Relaxed structures from a DFT study of interstitial H in amorphous In-Ga oxide (In:Ga = 1:5)

They can include metastable forms and reference structures, such as a clean host or a free molecule. Learned potentials proposed many of the starting structures, and made any amorphous part.

A periodic cell (Ga60HIn12O108, charge +1), relaxed in r2SCAN:
181
Lattice="13.0556 0 0 0 13.0556 0 0 0 13.0556" pbc="T T T"
O 7.925 1.028 0.047
Ga 9.7 10.038 0.025
O 11.614 5.096 0.23
Ga 11.32 7.055 0.235
In 7.813 7.768 0.183
O 11.414 9.287 0.242
O 9.286 11.763 0.276
O 9.537 6.555 0.5
Ga 0.339 4.646 0.624
O 0.086 2.773 0.803
In 2.006 7.622 0.77
Ga 4.491 9.257 0.762
O 4.553 0.606 0.99
O 5.79 3.295 0.987
O 2.094 5.467 1.005
Ga 4.136 2.381 1.108
O 7.145 5.864 1.083
Ga 5.528 5.103 1.156
O 3.774 10.901 1.289
O 9.239 3.718 1.392
O 8.654 9.242 1.423
O 6.517 12.01 1.398
O 10.191 0.693 1.748
Ga 1.65 11.01 1.74
O 12.596 11.195 1.673
Ga 8.739 5.436 1.787
O 3.779 8.087 1.974
O 1.166 9.18 2.033
Ga 12.302 9.318 1.981
O 11.637 7.514 2.102
Ga 4.812 12.21 2.113
In 8.453 12.179 2.212
O 0.053 0.642 2.352
O 3.03 3.068 2.357
Ga 11.591 12.632 2.525
Ga 0.086 2.498 2.679
O 0.389 4.431 2.7
Ga 2.749 4.907 2.669
O 4.571 5.537 2.652
O 6.585 7.909 2.809
In 9.382 2.293 2.909
Ga 7.901 9.088 3.117
O 10.252 11.409 3.075
Ga 4.927 7.305 3.205
O 2.048 11.89 3.286
O 9.304 5.931 3.468
O 8.114 0.765 3.586
O 11.408 2.707 3.582
Ga 10.612 7.256 3.553
O 1.481 6.805 3.674
O 7.649 10.814 3.661
O 7.644 3.72 3.8
O 12.239 9.408 3.921
O 4.766 11.869 3.909
Ga 0.883 0.147 4.04
O 9.536 8.711 4.092
O 1.293 1.991 4.15
Ga 0.279 5.569 4.159
O 4.763 2.086 4.319
Ga 3.032 2.656 4.425
In 1.127 8.667 4.441
Ga 10.667 10.255 4.393
O 2.767 4.545 4.521
O 12.15 12.696 4.488
Ga 6.14 3.126 4.787
O 11.737 6.467 4.802
Ga 6.206 11.029 4.763
Ga 8.57 4.913 4.862
O 4.158 7.202 4.907
Ga 3.181 11.547 4.914
O 2.815 9.696 5.096
O 5.93 9.342 5.238
Ga 11.636 3.389 5.251
Ga 7.938 0.521 5.368
O 9.847 3.788 5.599
O 0.074 4.379 5.616
O 5.497 4.672 5.629
H 9.691 8.421 5.625
O 1.895 12.722 5.616
Ga 3.799 5.559 5.748
Ga 4.325 8.817 5.825
O 6.868 12.244 5.998
O 9.634 0.66 6.128
O 7.393 2.202 6.063
O 10.579 10.942 6.117
Ga 11.22 12.723 6.065
O 7.997 5.825 6.31
O 0.303 8.205 6.438
O 2.668 2.685 6.519
Ga 11.801 7.265 6.515
O 10.148 8.292 6.499
O 4.186 11.583 6.581
O 11.518 2.337 6.761
Ga 9.609 2.415 6.861
Ga 1.36 3.937 6.903
O 2.29 5.493 7.018
Ga 6.33 5.47 7.161
O 5.096 1.312 7.343
Ga 1.293 12.374 7.284
O 12.608 12.98 7.299
Ga 5.633 12.607 7.379
O 4.623 6.311 7.473
O 4.434 9.018 7.666
Ga 10.268 10.117 7.793
Ga 3.401 1.727 7.906
Ga 6.86 2.133 7.886
O 11.063 6.306 7.859
In 8.967 6.994 7.891
O 1.808 10.74 7.887
Ga 12.603 1.676 8.079
O 6.163 3.852 8.185
Ga 3.671 10.636 8.261
O 7.236 0.374 8.422
O 6.923 6.822 8.409
In 0.753 8.999 8.361
O 1.922 0.641 8.479
O 8.773 2.614 8.461
O 0.586 3.195 8.45
Ga 3.081 6.194 8.557
O 11.747 9.361 8.602
Ga 5.559 7.996 8.742
O 9.019 9.046 8.692
O 10.071 11.821 8.675
O 5.021 11.796 8.93
O 2.282 7.763 8.97
O 11.485 1.194 9.397
Ga 8.532 12.637 9.424
O 4.01 2.341 9.577
Ga 5.011 3.921 9.621
O 9.245 5.721 9.559
O 0.095 5.802 9.721
Ga 11.179 5.835 9.682
O 3.471 4.901 9.82
O 6.353 9.267 9.873
O 3.389 10.157 10.126
Ga 11.282 12.459 10.067
In 10 2.471 10.21
Ga 0.189 3.897 10.243
O 11.367 4.036 10.249
O 4.538 7.399 10.201
Ga 8.16 9.506 10.229
Ga 1.275 0.45 10.296
Ga 5.862 11.01 10.334
O 0.083 12.131 10.325
O 7.71 11.329 10.381
Ga 11.605 9.051 10.46
O 0.425 8.815 10.568
Ga 7.897 5.261 10.674
Ga 2.959 8.405 10.67
O 9.53 0.402 10.782
O 6.358 4.142 10.856
O 0.518 2.004 10.988
O 11.289 7.281 11.029
Ga 0.424 6.955 11.148
O 11.044 10.715 11.093
O 2.862 0.137 11.154
Ga 4.017 1.538 11.256
O 7.241 6.776 11.407
O 5.796 1.256 11.597
O 2.257 6.912 11.606
O 8.797 3.886 11.669
Ga 5.475 7.094 11.725
O 0.914 4.501 11.849
O 8.884 9.004 11.796
In 2.94 4.887 11.942
In 3.227 11.262 11.966
O 5.317 11.586 11.969
O 10.715 2.272 12.342
In 7.037 2.802 12.415
O 3.519 2.87 12.439
O 11.723 0.039 12.501
Ga 12.532 1.702 12.515
O 3.118 9.102 12.521
In 12.592 11.204 12.476
O 4.661 5.791 12.728
Ga 9.789 0.459 12.827
Ga 10.262 3.959 12.903
O 5.859 8.535 12.869
Ga 6.248 13.016 12.901
O 0.11 7.127 13
O 1.484 11.472 13.017

A periodic cell (Ga60HIn12O108, charge +1), relaxed in HSE06:
181
Lattice="13.0556 0 0 0 13.0556 0 0 0 13.0556" pbc="T T T"
O 7.92 1.02 0.015
Ga 9.693 10.025 0.044
O 11.622 5.095 0.223
Ga 11.327 7.055 0.25
In 7.823 7.757 0.161
O 11.402 9.28 0.256
O 9.293 11.753 0.296
O 9.544 6.55 0.497
Ga 0.341 4.635 0.626
Ga 4.484 9.25 0.748
O 0.082 2.768 0.809
In 2.001 7.624 0.755
O 4.567 0.607 0.998
O 5.804 3.302 0.957
O 2.081 5.476 1.017
Ga 4.154 2.382 1.091
Ga 5.546 5.106 1.139
O 7.152 5.889 1.111
O 3.783 10.893 1.283
O 9.262 3.731 1.414
O 8.641 9.215 1.42
O 6.523 12.024 1.398
O 10.18 0.689 1.747
Ga 1.664 10.995 1.73
O 12.59 11.192 1.666
Ga 8.749 5.446 1.794
O 3.775 8.076 1.952
O 1.166 9.177 2.007
Ga 12.312 9.315 1.978
O 11.635 7.516 2.113
Ga 4.816 12.2 2.108
In 8.452 12.181 2.22
O 3.059 3.066 2.346
O 0.035 0.643 2.358
Ga 11.585 12.626 2.523
O 4.58 5.539 2.628
Ga 0.078 2.496 2.685
O 0.376 4.427 2.704
Ga 2.776 4.892 2.651
In 9.393 2.289 2.902
O 6.569 7.924 2.857
Ga 7.902 9.082 3.118
O 10.247 11.412 3.086
Ga 4.915 7.302 3.195
O 2.047 11.882 3.273
O 9.303 5.937 3.476
O 8.14 0.768 3.592
O 11.401 2.703 3.595
Ga 10.615 7.255 3.563
O 7.638 10.809 3.648
O 1.464 6.824 3.716
O 7.651 3.717 3.817
O 12.251 9.418 3.918
O 4.761 11.853 3.901
Ga 0.883 0.137 4.025
O 1.312 1.976 4.125
O 9.546 8.716 4.091
Ga 0.283 5.564 4.16
O 4.764 2.098 4.337
Ga 3.035 2.658 4.42
Ga 10.676 10.256 4.395
O 2.777 4.548 4.503
In 1.11 8.667 4.478
O 12.151 12.691 4.486
Ga 6.144 3.133 4.794
O 11.739 6.468 4.811
Ga 6.207 11.032 4.761
Ga 8.572 4.915 4.869
O 4.163 7.205 4.902
Ga 3.177 11.538 4.909
O 2.809 9.689 5.096
Ga 11.627 3.393 5.258
O 5.932 9.366 5.285
Ga 7.946 0.526 5.371
O 9.845 3.794 5.613
O 0.076 4.366 5.61
O 5.497 4.677 5.629
H 9.692 8.425 5.627
O 1.881 12.699 5.603
Ga 3.801 5.562 5.742
Ga 4.326 8.816 5.823
O 6.858 12.26 5.986
O 9.639 0.66 6.135
O 7.394 2.199 6.069
O 10.589 10.941 6.119
Ga 11.225 12.724 6.06
O 8 5.819 6.32
O 2.659 2.677 6.519
Ga 11.789 7.267 6.521
O 0.288 8.21 6.456
O 10.14 8.291 6.498
O 4.173 11.592 6.582
O 11.509 2.345 6.764
Ga 9.606 2.416 6.867
Ga 1.357 3.93 6.905
O 2.3 5.474 7.018
Ga 6.327 5.476 7.159
Ga 1.294 12.38 7.279
O 12.613 12.997 7.289
O 5.096 1.307 7.367
Ga 5.628 12.605 7.373
O 4.619 6.307 7.463
O 4.417 9.013 7.666
Ga 10.276 10.118 7.797
Ga 3.399 1.73 7.906
Ga 6.863 2.13 7.887
O 11.051 6.325 7.872
In 8.959 6.999 7.896
O 1.799 10.743 7.882
Ga 12.588 1.683 8.078
O 6.166 3.852 8.181
Ga 3.664 10.636 8.254
O 7.241 0.373 8.421
O 6.914 6.848 8.382
In 0.759 9.005 8.363
O 1.932 0.634 8.48
O 8.78 2.601 8.471
O 0.579 3.191 8.451
Ga 3.088 6.192 8.549
O 11.756 9.374 8.606
Ga 5.56 8.017 8.743
O 9.025 9.05 8.69
O 10.073 11.815 8.685
O 5.029 11.775 8.917
O 2.271 7.748 8.969
O 11.478 1.192 9.394
Ga 8.539 12.642 9.421
O 3.999 2.355 9.576
Ga 5.018 3.921 9.617
O 9.236 5.731 9.563
O 0.083 5.791 9.74
Ga 11.17 5.841 9.687
O 3.498 4.921 9.827
O 6.361 9.279 9.873
O 3.362 10.159 10.117
Ga 11.284 12.456 10.067
In 10.009 2.464 10.215
O 11.357 4.036 10.242
O 4.542 7.421 10.202
Ga 8.166 9.518 10.222
Ga 1.271 0.459 10.293
Ga 0.176 3.896 10.251
Ga 5.872 11.021 10.33
O 0.077 12.15 10.332
O 7.714 11.336 10.372
Ga 11.62 9.057 10.458
O 0.433 8.806 10.552
Ga 7.906 5.248 10.683
Ga 2.951 8.403 10.66
O 9.541 0.398 10.781
O 6.377 4.119 10.84
O 0.502 2.003 10.989
O 11.291 7.292 11.016
Ga 0.421 6.96 11.144
O 11.073 10.715 11.102
O 2.852 0.144 11.16
Ga 4.006 1.544 11.25
O 7.231 6.753 11.415
O 5.778 1.253 11.599
O 2.253 6.912 11.609
O 8.797 3.882 11.684
Ga 5.47 7.094 11.723
O 8.873 9.019 11.796
O 0.926 4.483 11.854
In 2.938 4.892 11.936
In 3.217 11.258 11.943
O 5.304 11.59 11.957
O 10.713 2.276 12.342
In 7.034 2.785 12.392
O 3.523 2.876 12.434
O 11.719 0.048 12.517
Ga 12.524 1.706 12.519
O 3.122 9.101 12.507
In 12.585 11.224 12.495
O 4.667 5.775 12.711
Ga 9.784 0.447 12.828
Ga 10.264 3.958 12.912
O 5.86 8.514 12.881
Ga 6.235 13.016 12.901
O 0.107 7.137 12.991
O 1.485 11.448 13.008

A periodic cell (Ga60HIn12O108, charge -1), relaxed in r2SCAN:
181
Lattice="13.0556 0 0 0 13.0556 0 0 0 13.0556" pbc="T T T"
O 1.49 11.365 0.011
In 7.85 7.737 0.059
Ga 11.29 7.026 0.207
O 11.374 9.308 0.239
O 9.239 11.79 0.232
O 11.608 5.075 0.252
O 9.502 6.474 0.419
Ga 0.353 4.697 0.607
In 1.959 7.713 0.728
O 0.155 2.82 0.818
Ga 4.689 9.138 0.938
O 5.793 3.291 1.037
O 2.078 5.526 0.991
O 4.045 0.602 1.115
Ga 4.076 2.392 1.163
Ga 5.55 5.108 1.236
O 4.07 10.853 1.228
O 9.186 3.698 1.334
O 8.553 9.273 1.286
O 7.107 6.027 1.361
O 6.564 12.449 1.384
O 12.508 11.192 1.717
O 10.186 0.701 1.762
Ga 8.755 5.428 1.798
Ga 1.386 11.049 1.808
O 3.605 8.065 1.973
Ga 12.171 9.286 2.002
Ga 4.832 12.325 2.047
O 11.522 7.476 2.068
O 1.038 9.189 2.085
In 8.495 12.254 2.224
O 0.079 0.655 2.351
O 2.999 3.165 2.395
O 6.097 8.455 2.553
Ga 11.583 12.649 2.588
Ga 0.157 2.53 2.666
O 0.462 4.494 2.736
Ga 2.654 4.981 2.702
O 4.531 5.576 2.682
In 9.43 2.336 2.92
Ga 7.752 9.159 2.954
O 10.226 11.411 3.129
Ga 4.76 7.352 3.207
O 2.011 11.875 3.285
O 11.465 2.766 3.527
O 9.381 5.841 3.475
O 7.57 10.883 3.541
O 8.19 0.815 3.627
Ga 10.559 7.311 3.61
O 1.468 6.877 3.746
O 7.703 3.701 3.822
O 9.302 8.665 3.915
O 12.014 9.265 3.927
O 4.782 11.933 3.855
Ga 0.911 0.198 4.054
O 1.302 2.041 4.168
Ga 0.248 5.644 4.193
O 4.759 2.155 4.3
Ga 10.409 10.114 4.425
Ga 3.038 2.737 4.457
In 1.041 8.758 4.505
O 12.149 12.819 4.487
O 2.786 4.618 4.569
Ga 6.201 11.085 4.734
Ga 6.153 3.157 4.8
O 11.707 6.475 4.807
Ga 8.706 4.82 4.897
Ga 3.218 11.591 4.858
O 4.215 7.248 4.968
O 2.846 9.728 5.043
Ga 11.777 3.31 5.236
O 6 9.396 5.266
Ga 7.974 0.595 5.403
O 0.112 4.422 5.631
O 1.945 12.767 5.629
O 9.985 3.691 5.653
O 5.516 4.707 5.651
Ga 3.822 5.606 5.8
Ga 4.363 8.915 5.816
H 0.286 10.559 5.798
O 10.418 10.992 6.038
O 6.886 12.299 5.967
O 7.322 2.229 6.055
Ga 11.196 12.69 6.054
O 9.657 0.691 6.184
O 8.076 5.729 6.31
O 10.261 8.394 6.443
O 2.661 2.735 6.546
Ga 11.784 7.335 6.503
O 0.396 8.082 6.484
O 4.246 11.537 6.509
O 11.78 2.175 6.692
Ga 0.925 11.678 6.723
Ga 9.9 2.365 6.982
Ga 1.372 4.016 6.953
O 2.348 5.543 7.086
Ga 6.397 5.457 7.167
Ga 5.622 12.643 7.325
O 12.584 12.746 7.293
O 5.031 1.322 7.364
O 4.682 6.32 7.541
Ga 10.31 9.975 7.631
O 4.429 9.027 7.663
O 11.108 6.28 7.83
In 9.052 7.04 7.761
Ga 3.306 1.691 7.932
Ga 6.904 2.15 7.872
Ga 12.961 1.482 8.025
O 1.846 10.729 8.019
O 6.196 3.844 8.209
O 7.004 6.855 8.318
Ga 3.688 10.671 8.251
O 7.264 0.413 8.411
In 0.792 8.941 8.39
O 1.715 0.805 8.511
O 8.895 2.603 8.465
O 0.577 3.278 8.462
Ga 3.144 6.213 8.641
O 11.82 9.443 8.596
O 10.063 11.743 8.587
Ga 5.581 7.951 8.67
O 9.098 9.011 8.692
O 5.038 11.833 8.875
O 2.345 7.79 9.063
O 11.619 1.162 9.246
Ga 8.57 12.601 9.359
O 9.257 5.71 9.471
O 4.001 2.268 9.628
Ga 5.004 3.835 9.632
O 0.098 5.84 9.72
Ga 11.178 5.84 9.654
O 6.392 9.224 9.786
O 3.496 4.865 9.858
Ga 11.319 12.405 9.865
Ga 8.177 9.546 10.144
In 10.151 2.392 10.187
Ga 0.209 3.906 10.223
O 4.59 7.344 10.174
O 3.647 10.182 10.203
Ga 1.293 0.4 10.307
O 11.388 4.055 10.29
Ga 5.758 10.904 10.269
O 7.663 11.345 10.312
Ga 11.568 9.045 10.419
O 0.057 12.107 10.399
Ga 7.95 5.175 10.581
O 0.394 8.83 10.599
O 9.692 0.318 10.69
Ga 3.09 8.438 10.736
O 6.383 4.082 10.83
O 0.555 1.969 11.03
O 11.25 7.282 11.015
Ga 0.455 6.981 11.133
O 11.007 10.7 11.078
O 2.88 0.042 11.179
Ga 3.971 1.498 11.341
O 7.263 6.631 11.403
O 8.826 3.845 11.629
O 2.286 6.929 11.616
O 5.746 1.268 11.74
Ga 5.504 6.988 11.697
O 8.883 9.009 11.712
O 0.92 4.513 11.832
O 5.48 11.577 11.937
In 2.945 4.892 11.981
In 3.371 11.249 12.194
O 10.793 2.258 12.332
In 7.033 2.821 12.434
In 12.607 11.19 12.399
O 3.502 2.883 12.473
Ga 12.615 1.693 12.566
O 3.214 9.086 12.56
O 11.813 0.037 12.682
O 4.716 5.717 12.75
Ga 6.571 12.92 12.663
Ga 9.913 0.445 12.797
O 8.083 1.051 12.819
O 5.878 8.449 12.782
Ga 10.264 3.946 12.859
O 0.085 7.119 12.981
Ga 9.682 10.071 12.986

A periodic cell (Ga60HIn12O108, charge -1), relaxed in HSE06:
181
Lattice="13.0556 0 0 0 13.0556 0 0 0 13.0556" pbc="T T T"
In 7.86 7.739 0.085
O 9.316 11.767 0.242
O 11.569 5.058 0.289
Ga 11.285 7.014 0.403
O 11.228 9.009 0.428
Ga 0.343 4.762 0.579
O 9.487 6.482 0.557
In 1.971 7.7 0.697
O 0.176 2.865 0.811
Ga 4.692 9.13 0.936
O 5.786 3.284 0.998
O 2.098 5.515 0.98
O 4.07 0.59 1.097
Ga 4.078 2.375 1.129
Ga 5.526 5.097 1.212
O 4.113 10.852 1.193
O 8.492 9.322 1.264
O 9.145 3.685 1.367
O 7.071 6.017 1.379
O 6.589 12.476 1.371
O 12.465 11.154 1.614
O 10.176 0.696 1.743
Ga 1.348 11.025 1.776
Ga 8.689 5.401 1.865
O 3.608 8.052 1.95
O 1.038 9.176 1.98
Ga 12.198 9.208 2.032
Ga 4.854 12.316 2.03
In 8.513 12.222 2.205
O 0.054 0.655 2.335
O 11.668 7.316 2.255
O 3.02 3.13 2.38
Ga 11.582 12.628 2.548
Ga 0.161 2.542 2.646
O 6.096 8.45 2.582
O 0.497 4.524 2.738
Ga 2.651 4.927 2.674
O 4.514 5.564 2.659
In 9.44 2.312 2.917
Ga 7.754 9.167 2.94
O 10.234 11.426 3.147
Ga 4.755 7.335 3.186
O 1.971 11.838 3.262
O 11.463 2.799 3.491
O 9.329 5.818 3.533
O 7.568 10.886 3.536
O 8.242 0.788 3.638
Ga 10.52 7.252 3.661
O 7.696 3.68 3.85
O 1.445 6.952 3.849
O 4.771 11.918 3.837
O 9.341 8.676 3.886
O 12.08 9.342 3.932
Ga 0.903 0.186 4.023
O 1.31 2.025 4.125
Ga 0.219 5.7 4.16
O 4.754 2.146 4.319
Ga 3.037 2.728 4.443
Ga 10.443 10.12 4.423
O 2.802 4.61 4.545
O 12.158 12.8 4.47
In 1.014 8.786 4.629
Ga 6.203 11.098 4.727
Ga 6.142 3.146 4.818
Ga 3.209 11.583 4.844
Ga 8.688 4.775 4.949
O 11.68 6.465 4.869
O 4.242 7.249 4.956
O 2.844 9.728 5.064
Ga 11.776 3.346 5.196
O 6.002 9.426 5.286
Ga 7.997 0.595 5.411
O 0.119 4.44 5.586
O 1.925 12.749 5.603
O 9.994 3.665 5.673
O 5.513 4.702 5.663
Ga 3.831 5.611 5.772
Ga 4.374 8.912 5.808
H 0.274 10.562 5.834
O 6.878 12.317 5.959
Ga 11.216 12.676 6.031
O 7.315 2.212 6.056
O 10.452 10.974 6.054
O 9.676 0.67 6.212
O 8.071 5.712 6.344
O 2.646 2.731 6.521
Ga 11.77 7.319 6.545
O 10.26 8.387 6.472
O 4.225 11.558 6.505
O 11.833 2.157 6.596
O 0.359 8.101 6.567
Ga 0.931 11.693 6.744
Ga 1.38 4.042 6.896
Ga 9.976 2.332 7.007
O 2.373 5.547 7.059
Ga 6.387 5.456 7.182
Ga 5.609 12.65 7.309
O 12.572 12.749 7.318
O 5.034 1.323 7.382
O 4.686 6.331 7.542
O 4.432 9.032 7.654
Ga 10.326 9.953 7.651
O 11.073 6.261 7.839
In 9.033 7.039 7.783
Ga 3.313 1.714 7.912
Ga 6.944 2.155 7.876
Ga 12.996 1.545 7.956
O 1.841 10.738 8.036
O 6.199 3.834 8.209
Ga 3.69 10.666 8.243
O 6.993 6.86 8.328
O 7.282 0.422 8.429
O 8.916 2.611 8.449
O 0.593 3.314 8.413
In 0.787 8.957 8.446
O 1.707 0.834 8.482
Ga 3.141 6.219 8.623
O 10.076 11.731 8.627
Ga 5.568 7.954 8.675
O 9.07 9.023 8.677
O 11.816 9.472 8.671
O 5.052 11.817 8.853
O 11.569 1.316 9.106
O 2.358 7.798 9.051
Ga 8.575 12.602 9.381
O 9.238 5.713 9.487
O 3.978 2.287 9.617
Ga 5.004 3.838 9.625
O 0.12 5.84 9.696
Ga 11.172 5.85 9.651
Ga 11.345 12.603 9.682
O 3.511 4.884 9.849
O 6.387 9.233 9.781
Ga 8.168 9.531 10.147
In 10.119 2.462 10.201
Ga 0.207 3.937 10.177
O 4.593 7.361 10.19
O 3.637 10.187 10.197
Ga 1.288 0.444 10.274
O 11.392 4.073 10.262
Ga 5.77 10.911 10.252
O 7.677 11.34 10.318
O 13.031 12.196 10.342
Ga 11.607 9.017 10.482
O 9.759 0.348 10.645
Ga 7.937 5.183 10.594
O 0.431 8.809 10.631
Ga 3.076 8.434 10.733
O 6.389 4.064 10.815
O 0.514 1.991 10.981
O 11.298 7.252 10.968
O 2.853 0.05 11.152
Ga 0.416 6.945 11.154
Ga 3.956 1.499 11.32
O 11.051 10.543 11.351
O 7.258 6.61 11.454
O 8.811 3.855 11.648
O 2.264 6.928 11.619
O 5.724 1.272 11.734
Ga 5.502 6.991 11.709
O 8.858 8.983 11.708
O 0.913 4.507 11.809
O 5.474 11.596 11.907
In 2.932 4.892 11.961
In 3.386 11.24 12.175
O 10.776 2.296 12.324
In 7.021 2.805 12.412
In 12.658 11.338 12.363
Ga 12.608 1.782 12.547
O 3.483 2.878 12.453
O 3.214 9.088 12.547
Ga 6.558 12.924 12.648
O 11.839 0.123 12.695
O 8.088 1.028 12.726
O 4.707 5.696 12.722
Ga 9.928 0.437 12.791
O 5.881 8.43 12.802
Ga 10.222 3.952 12.908
Ga 9.749 10.037 12.941
O 0.082 7 13.024
O 1.517 11.413 13.048

A periodic cell (Ga60HIn12O108, charge +1), relaxed in r2SCAN:
181
Lattice="13.0556 0 0 0 13.0556 0 0 0 13.0556" pbc="T T T"
O 7.95 1.064 0.022
O 0.135 6.947 0.009
O 1.602 11.468 0.12
O 11.585 5.04 0.349
Ga 11.306 6.99 0.257
O 9.304 11.774 0.267
O 9.504 6.417 0.417
Ga 0.352 4.712 0.629
In 1.996 7.631 0.712
O 0.182 2.804 0.784
Ga 4.712 9.126 0.908
O 4.635 0.599 1.024
O 5.847 3.354 0.958
O 2.149 5.431 0.983
Ga 4.214 2.381 1.096
Ga 5.561 5.157 1.168
O 8.628 9.256 1.235
O 9.073 3.698 1.312
O 7.079 6.125 1.342
O 3.95 10.806 1.393
O 6.6 12.011 1.373
O 12.123 11.093 1.496
O 10.173 0.674 1.763
Ga 8.677 5.427 1.786
Ga 2.054 10.825 1.783
O 3.628 8.044 1.942
O 1.114 9.217 2.016
Ga 12.261 9.331 2.038
O 11.556 7.58 2.093
Ga 4.946 12.211 2.16
In 8.511 12.176 2.241
O 0.016 0.577 2.291
O 3.107 3.037 2.354
Ga 0.083 2.465 2.632
Ga 2.748 4.848 2.646
O 6.092 8.506 2.57
Ga 11.536 12.574 2.599
O 0.449 4.449 2.709
O 4.566 5.55 2.657
In 9.336 2.3 2.862
Ga 7.802 9.144 2.898
Ga 4.786 7.334 3.183
O 10.184 11.459 3.342
O 2.08 11.833 3.291
O 9.354 5.852 3.435
O 11.392 2.731 3.521
O 8.067 0.787 3.571
Ga 10.542 7.281 3.571
O 7.606 10.812 3.614
O 7.647 3.71 3.796
O 1.445 6.88 3.787
O 9.359 8.666 3.877
Ga 0.915 0.127 3.971
O 12.155 9.413 3.972
O 4.812 11.869 3.95
O 1.319 1.967 4.069
Ga 0.273 5.591 4.167
O 4.782 2.063 4.337
Ga 3.052 2.639 4.41
O 2.773 4.535 4.506
In 1.068 8.737 4.538
O 12.202 12.776 4.479
Ga 10.461 10.073 4.561
Ga 6.149 3.116 4.799
Ga 8.587 4.9 4.844
O 11.718 6.502 4.8
Ga 6.24 10.975 4.795
O 4.179 7.206 4.923
Ga 3.213 11.559 4.932
O 2.845 9.703 5.07
Ga 11.633 3.365 5.211
Ga 7.937 0.513 5.353
O 5.981 9.325 5.385
O 9.868 3.819 5.62
O 0.063 4.361 5.59
O 5.5 4.676 5.614
O 1.906 12.728 5.592
Ga 3.795 5.553 5.743
Ga 4.329 8.823 5.846
O 6.885 12.23 6.009
Ga 11.239 12.771 6.015
O 9.632 0.685 6.101
O 7.404 2.203 6.065
O 7.986 5.856 6.249
O 10.575 11.053 6.151
Ga 11.764 7.478 6.398
O 10.264 8.563 6.36
O 2.679 2.663 6.485
O 0.306 8.351 6.544
O 4.167 11.59 6.618
O 11.514 2.319 6.732
Ga 9.597 2.422 6.845
Ga 1.364 3.92 6.86
O 2.284 5.48 7.005
Ga 6.328 5.481 7.141
O 5.118 1.296 7.348
Ga 1.298 12.371 7.258
O 12.619 12.983 7.29
Ga 5.65 12.586 7.395
O 4.606 6.297 7.476
In 8.956 7.123 7.699
O 4.368 9.005 7.69
Ga 10.218 10.103 7.709
Ga 3.414 1.709 7.878
Ga 6.872 2.123 7.888
O 1.762 10.735 7.914
O 11.119 6.725 7.965
Ga 12.588 1.664 8.059
O 6.159 3.851 8.153
Ga 3.64 10.639 8.283
O 7.256 0.359 8.431
O 0.607 3.157 8.4
O 6.928 6.846 8.357
O 1.968 0.606 8.47
O 8.775 2.61 8.457
In 0.73 9.015 8.531
O 8.848 9.12 8.49
Ga 3.052 6.19 8.557
H 11.354 8.26 8.602
Ga 5.548 7.998 8.714
O 11.577 9.21 8.842
O 10.113 11.751 8.766
O 5.013 11.785 8.948
O 2.263 7.748 9.032
O 11.509 1.18 9.411
O 9.242 5.72 9.358
Ga 8.569 12.628 9.423
O 4.001 2.327 9.562
Ga 4.989 3.915 9.583
O 0.129 5.773 9.625
Ga 11.163 5.82 9.628
O 3.449 4.889 9.821
O 6.329 9.268 9.87
O 11.384 4.021 10.133
Ga 8.149 9.517 10.111
O 3.33 10.15 10.136
Ga 11.306 12.467 10.135
In 10.012 2.464 10.204
Ga 0.213 3.898 10.17
O 4.549 7.37 10.177
Ga 1.319 0.477 10.278
Ga 5.882 11.023 10.344
O 7.723 11.327 10.378
O 0.139 12.146 10.377
Ga 7.913 5.225 10.483
Ga 3.006 8.387 10.716
O 0.38 8.737 10.681
O 9.535 0.417 10.791
O 6.368 4.129 10.783
O 0.564 2.05 10.954
Ga 11.583 8.97 11.001
O 11.329 7.08 11.089
O 2.873 0.121 11.188
Ga 4.035 1.522 11.243
Ga 0.439 6.797 11.163
O 7.271 6.69 11.339
O 11.129 10.797 11.253
O 5.813 1.265 11.592
O 8.809 3.91 11.568
O 2.277 6.906 11.636
O 9.038 8.99 11.589
Ga 5.51 7.053 11.678
O 0.879 4.573 11.803
In 2.951 4.86 11.96
In 3.278 11.222 11.985
O 5.344 11.607 11.975
O 10.718 2.348 12.346
O 11.743 0.156 12.438
In 7.063 2.827 12.365
O 3.549 2.853 12.439
Ga 12.544 1.815 12.479
In 12.728 11.411 12.536
O 3.245 9.1 12.56
O 4.709 5.765 12.703
Ga 9.804 0.48 12.835
O 5.94 8.495 12.773
Ga 10.19 4.022 12.891
Ga 9.765 10.086 12.945
Ga 6.293 13.034 12.899
In 7.927 7.749 13.037
O 11.341 8.988 13.016
